Relaxed structures: P63/mcm Ti5Si3(0001) on P63/mmc Tc(0001)

1 cell of Ti5Si3(0001) on 7 of Tc(0001), with [11-20] along [5-4-10]; the film is strained by −2.8% and −2.8% in the plane and +1.4% along its normal. The learned potential PET-MAD placed the film on the substrate, for up to three pairs of terminations. DFT then relaxed up to 6 Å on each side of the interface, with the rest of the substrate held and the rest of the film rigid, and the same atoms of each slab alone.

The interface (15 Si, 42 Tc and 25 Ti atoms), relaxed in r2SCAN+rVV10:
82
Lattice="-1.3667 7.1014 0 -5.4666 -4.7343 0 0 0 38.4" pbc="T T F"
Tc -5.462 -3.153 6.96
Tc -4.095 -0.786 6.96
Tc -1.362 -0.786 6.96
Tc -5.462 1.581 6.96
Tc -2.728 1.581 6.96
Tc -4.095 3.948 6.96
Tc -1.361 3.948 6.96
Tc -5.461 -1.572 9.058
Tc -2.728 -1.572 9.058
Tc -4.094 0.795 9.058
Tc -1.361 0.795 9.058
Tc -5.461 3.162 9.058
Tc -2.728 3.162 9.058
Tc -1.361 5.529 9.058
Tc -5.466 -3.158 11.266
Tc -4.099 -0.791 11.266
Tc -1.366 -0.791 11.266
Tc -5.466 1.576 11.266
Tc -2.732 1.576 11.266
Tc -4.099 3.943 11.266
Tc -1.366 3.943 11.266
Tc -2.732 -1.58 13.329
Tc -5.466 -1.576 13.411
Tc -4.108 0.769 13.398
Tc -1.368 0.778 13.414
Tc -5.454 3.157 13.394
Tc -2.744 3.155 13.414
Tc -1.38 5.536 13.398
Tc -5.481 -3.183 15.598
Tc -5.46 1.575 15.59
Tc -2.739 1.606 15.596
Tc -1.329 3.94 15.596
Tc -4.035 -0.809 15.715
Tc -1.405 -0.836 15.713
Tc -4.112 4.004 15.712
Tc -5.465 -1.594 17.671
Tc -4.116 0.826 17.728
Tc -1.371 0.792 17.674
Tc -5.49 3.116 17.729
Tc -2.717 3.156 17.67
Tc -1.318 5.519 17.728
Tc -2.73 -1.583 18.455
Si -4.642 -0.515 19.774
Si -0.848 -0.462 19.775
Si -4.066 3.326 19.774
Ti -5.153 -2.943 19.983
Ti -2.694 1.195 19.981
Ti -1.708 4.097 19.977
Ti -5.464 1.572 20.919
Ti -2.73 -1.584 21.101
Si -4.135 -3.326 22.414
Ti -5.465 -1.205 22.384
Si -3.535 0.504 22.412
Ti -1.033 0.594 22.383
Ti -3.057 2.959 22.384
Si -1.886 5.171 22.413
Ti -2.73 -1.584 23.698
Ti -5.462 1.571 23.676
Ti -5.136 -2.962 24.986
Si -4.677 -0.51 24.987
Si -0.825 -0.434 24.986
Ti -2.719 1.189 24.987
Si -4.053 3.293 24.988
Ti -1.699 4.123 24.988
Ti -2.728 -1.583 26.277
Ti -5.464 1.572 26.277
Si -4.135 -3.306 27.535
Si -3.517 0.494 27.535
Si -1.901 5.159 27.537
Ti -5.476 -1.202 27.575
Ti -1.023 0.603 27.577
Ti -3.053 2.946 27.575
Ti -2.729 -1.583 28.892
Ti -5.464 1.573 28.892
Ti -5.154 -2.955 29.985
Ti -2.708 1.198 29.985
Ti -1.699 4.106 29.984
Si -4.66 -0.492 30.248
Si -0.821 -0.459 30.248
Si -4.08 3.304 30.246
Ti -2.732 -1.58 31.466
Ti -5.463 1.575 31.466

The strained slab of P63/mcm Ti5Si3(0001) alone (15 Si and 25 Ti atoms), relaxed in r2SCAN+rVV10:
40
Lattice="-1.3667 7.1014 0 -5.4666 -4.7343 0 0 0 25.6" pbc="T T F"
Si -4.716 -0.532 6.912
Si -0.845 -0.405 6.917
Si -4.036 3.281 6.917
Ti -5.139 -2.966 7.141
Ti -2.742 1.177 7.144
Ti -1.718 4.133 7.142
Ti -2.746 -1.585 8.09
Ti -5.476 1.569 8.09
Si -4.138 -3.313 9.536
Si -3.542 0.485 9.539
Si -1.919 5.172 9.537
Ti -5.49 -1.202 9.558
Ti -1.038 0.601 9.56
Ti -3.068 2.945 9.56
Ti -2.744 -1.587 10.825
Ti -5.477 1.571 10.825
Ti -5.151 -2.964 12.123
Si -4.691 -0.512 12.124
Si -0.839 -0.436 12.123
Ti -2.733 1.187 12.124
Si -4.067 3.291 12.125
Ti -1.714 4.121 12.125
Ti -2.743 -1.585 13.414
Ti -5.479 1.57 13.414
Si -4.149 -3.308 14.672
Ti -5.49 -1.203 14.712
Si -3.532 0.493 14.672
Ti -1.037 0.601 14.714
Ti -3.068 2.944 14.712
Si -1.916 5.157 14.674
Ti -2.743 -1.585 16.029
Ti -5.478 1.571 16.029
Ti -5.168 -2.956 17.122
Ti -2.722 1.197 17.122
Ti -1.714 4.104 17.121
Si -4.674 -0.494 17.385
Si -0.835 -0.461 17.385
Si -4.094 3.302 17.383
Ti -2.746 -1.582 18.603
Ti -5.477 1.573 18.603

The interface (15 Si, 42 Tc and 25 Ti atoms), relaxed in r2SCAN+rVV10:
82
Lattice="-1.3667 7.1014 0 -5.4666 -4.7343 0 0 0 38.4" pbc="T T F"
Tc -5.462 -3.153 6.785
Tc -4.095 -0.786 6.785
Tc -1.362 -0.786 6.785
Tc -5.462 1.581 6.785
Tc -2.728 1.581 6.785
Tc -4.095 3.948 6.785
Tc -1.361 3.948 6.785
Tc -5.461 -1.572 8.883
Tc -2.728 -1.572 8.883
Tc -4.094 0.795 8.883
Tc -1.361 0.795 8.883
Tc -5.461 3.162 8.883
Tc -2.728 3.162 8.883
Tc -1.361 5.529 8.883
Tc -5.466 -3.158 11.091
Tc -4.099 -0.791 11.091
Tc -1.366 -0.791 11.091
Tc -5.466 1.576 11.091
Tc -2.732 1.576 11.091
Tc -4.099 3.943 11.091
Tc -1.366 3.943 11.091
Tc -5.477 -1.625 13.232
Tc -2.733 -1.587 13.236
Tc -4.101 0.786 13.182
Tc -1.324 0.799 13.231
Tc -5.498 3.18 13.232
Tc -2.731 3.154 13.237
Tc -1.373 5.522 13.242
Tc -4.34 -0.745 15.319
Tc -2.65 1.342 15.324
Tc -5.302 1.759 15.325
Tc -1.265 -0.831 15.515
Tc -1.445 3.876 15.507
Tc -4.107 4.05 15.514
Tc -5.461 -3.163 15.66
Tc -3.182 -1.072 17.352
Tc -6.175 0.919 17.359
Tc -2.947 2.514 17.356
Tc -5.765 -1.601 17.841
Tc -1.199 0.539 17.841
Tc -5.331 3.429 17.833
Ti -2.734 4.732 18.483
Tc -4.103 0.788 18.845
Si -6.048 -0.322 19.98
Si -2.168 -0.343 19.977
Si -4.09 3.029 19.977
Ti -4.115 -1.984 20.07
Ti -6.497 2.185 20.069
Ti -1.695 2.163 20.071
Ti -4.101 0.788 21.321
Ti -2.736 4.733 21.308
Ti -5.807 -1.397 22.615
Si -3.316 -1.297 22.625
Ti -1.357 0.404 22.615
Si -6.3 1.149 22.622
Si -2.69 2.511 22.625
Ti -5.142 3.357 22.615
Ti -4.103 0.788 23.907
Ti -2.735 4.734 23.91
Ti -4.115 -1.982 25.206
Si -6.007 -0.361 25.207
Si -2.154 -0.287 25.206
Ti -6.495 2.185 25.206
Ti -1.698 2.162 25.207
Si -4.146 3.013 25.206
Ti -4.102 0.79 26.492
Ti -2.737 4.733 26.495
Ti -5.813 -1.399 27.788
Si -3.324 -1.276 27.763
Ti -1.354 0.399 27.789
Si -6.282 1.145 27.764
Si -2.704 2.496 27.768
Ti -5.141 3.363 27.788
Ti -2.737 4.736 29.073
Ti -4.105 0.789 29.202
Ti -4.131 -2.018 30.179
Ti -6.52 2.222 30.179
Ti -1.656 2.169 30.181
Si -6.02 -0.328 30.447
Si -2.176 -0.308 30.447
Si -4.113 3.007 30.446
Ti -2.739 4.738 31.622

The strained slab of P63/mcm Ti5Si3(0001) alone (15 Si and 25 Ti atoms), relaxed in r2SCAN+rVV10:
40
Lattice="-1.3667 7.1014 0 -5.4666 -4.7343 0 0 0 25.92" pbc="T T F"
Ti -2.738 4.731 6.518
Si -5.996 -0.364 7.663
Si -2.161 -0.279 7.666
Si -4.15 2.999 7.67
Ti -4.094 -1.99 7.989
Ti -6.512 2.172 7.988
Ti -1.699 2.18 7.985
Ti -4.105 0.783 8.929
Ti -2.735 4.732 9.063
Ti -5.818 -1.394 10.368
Si -3.326 -1.278 10.393
Ti -1.359 0.39 10.367
Si -6.28 1.145 10.393
Si -2.706 2.492 10.39
Ti -5.134 3.362 10.368
Ti -4.104 0.786 11.671
Ti -2.737 4.731 11.657
Ti -4.117 -1.984 12.962
Si -6.009 -0.363 12.963
Si -2.155 -0.289 12.962
Ti -6.496 2.183 12.962
Ti -1.699 2.16 12.963
Si -4.148 3.011 12.962
Ti -4.104 0.788 14.248
Ti -2.738 4.73 14.251
Ti -5.815 -1.401 15.544
Si -3.325 -1.279 15.519
Ti -1.355 0.397 15.545
Si -6.283 1.143 15.52
Si -2.706 2.494 15.524
Ti -5.142 3.36 15.544
Ti -2.739 4.733 16.829
Ti -4.106 0.787 16.958
Ti -4.132 -2.02 17.936
Ti -6.522 2.22 17.935
Ti -1.658 2.166 17.937
Si -6.021 -0.331 18.203
Si -2.178 -0.311 18.203
Si -4.115 3.005 18.202
Ti -2.741 4.735 19.378

The interface (15 Si, 42 Tc and 25 Ti atoms), relaxed in r2SCAN+rVV10:
82
Lattice="-1.3667 7.1014 0 -5.4666 -4.7343 0 0 0 38.4" pbc="T T F"
Tc -5.462 -3.153 7.183
Tc -4.095 -0.786 7.183
Tc -1.362 -0.786 7.183
Tc -5.462 1.581 7.183
Tc -2.728 1.581 7.183
Tc -4.095 3.948 7.183
Tc -1.361 3.948 7.183
Tc -5.461 -1.572 9.281
Tc -2.728 -1.572 9.281
Tc -4.094 0.795 9.281
Tc -1.361 0.795 9.281
Tc -5.461 3.162 9.281
Tc -2.728 3.162 9.281
Tc -1.361 5.529 9.281
Tc -5.466 -3.158 11.489
Tc -4.099 -0.791 11.489
Tc -1.366 -0.791 11.489
Tc -5.466 1.576 11.489
Tc -2.732 1.576 11.489
Tc -4.099 3.943 11.489
Tc -1.366 3.943 11.489
Tc -5.477 -1.6 13.636
Tc -2.737 -1.58 13.62
Tc -4.103 0.827 13.595
Tc -1.383 0.803 13.632
Tc -5.507 3.135 13.595
Tc -2.713 3.157 13.634
Tc -1.331 5.494 13.601
Tc -1.182 -0.792 15.689
Tc -4.182 -0.618 15.696
Tc -4.193 3.778 15.688
Tc -5.388 -3.091 15.953
Tc -2.709 1.479 15.956
Tc -1.46 3.977 15.956
Tc -5.471 1.567 16.367
Tc -2.731 -1.594 17.449
Tc -5.343 -1.346 17.916
Tc -1.222 0.561 17.912
Tc -3 3.133 17.919
Tc -3.949 0.866 18.657
Tc -5.612 3.229 18.658
Tc -1.367 5.344 18.655
Ti -2.731 -1.586 19.676
Ti -1.365 2.357 19.651
Si -4.638 -2.72 20.92
Ti -5.137 -0.168 20.928
Ti -0.3 -0.215 20.927
Si -2.761 0.632 20.923
Ti -4.126 2.724 20.929
Si -2.163 4.431 20.92
Ti -2.732 -1.587 22.221
Ti -1.365 2.361 22.252
Ti -4.439 -3.772 23.526
Si -4.925 -1.223 23.528
Si -1.324 0.132 23.529
Ti -3.775 0.986 23.525
Si -3.317 3.435 23.528
Ti -1.352 5.132 23.525
Ti -2.733 -1.587 24.818
Ti -1.366 2.361 24.821
Si -4.638 -2.734 26.102
Ti -5.126 -0.189 26.101
Ti -0.329 -0.211 26.103
Si -2.777 0.64 26.101
Ti -4.112 2.746 26.102
Si -2.151 4.441 26.101
Ti -2.732 -1.584 27.394
Ti -1.367 2.359 27.394
Ti -4.437 -3.776 28.654
Si -4.927 -1.236 28.688
Si -1.334 0.141 28.692
Ti -3.781 0.986 28.656
Si -3.306 3.442 28.69
Ti -1.35 5.136 28.654
Ti -2.735 -1.584 30.096
Ti -1.366 2.362 30.097
Ti -0.282 -0.223 31.11
Ti -5.135 -0.143 31.11
Ti -4.145 2.717 31.112
Si -4.637 -2.739 31.224
Si -2.781 0.642 31.221
Si -2.147 4.448 31.222

The strained slab of P63/mcm Ti5Si3(0001) alone (15 Si and 25 Ti atoms), relaxed in r2SCAN+rVV10:
40
Lattice="-1.3667 7.1014 0 -5.4666 -4.7343 0 0 0 25.6" pbc="T T F"
Ti -2.735 -1.588 6.983
Ti -1.37 2.357 6.983
Si -4.644 -2.722 8.182
Si -2.763 0.631 8.181
Si -2.166 4.43 8.183
Ti -5.13 -0.196 8.495
Ti -0.33 -0.212 8.496
Ti -4.111 2.746 8.493
Ti -2.737 -1.588 9.557
Ti -1.37 2.358 9.557
Ti -4.443 -3.768 10.904
Si -4.932 -1.227 10.918
Si -1.328 0.133 10.919
Ti -3.773 0.981 10.903
Si -3.318 3.432 10.918
Ti -1.363 5.126 10.904
Ti -2.737 -1.589 12.186
Ti -1.37 2.358 12.185
Si -4.642 -2.737 13.482
Ti -5.13 -0.191 13.48
Ti -0.333 -0.213 13.482
Si -2.781 0.637 13.48
Ti -4.117 2.744 13.481
Si -2.155 4.439 13.481
Ti -2.737 -1.586 14.773
Ti -1.372 2.357 14.773
Ti -4.441 -3.778 16.033
Ti -3.785 0.984 16.035
Ti -1.355 5.134 16.034
Si -4.932 -1.238 16.067
Si -1.339 0.139 16.071
Si -3.31 3.44 16.069
Ti -2.739 -1.587 17.476
Ti -1.37 2.359 17.476
Ti -0.286 -0.226 18.489
Ti -5.14 -0.145 18.489
Ti -4.149 2.715 18.491
Si -4.641 -2.741 18.604
Si -2.786 0.64 18.6
Si -2.151 4.445 18.602
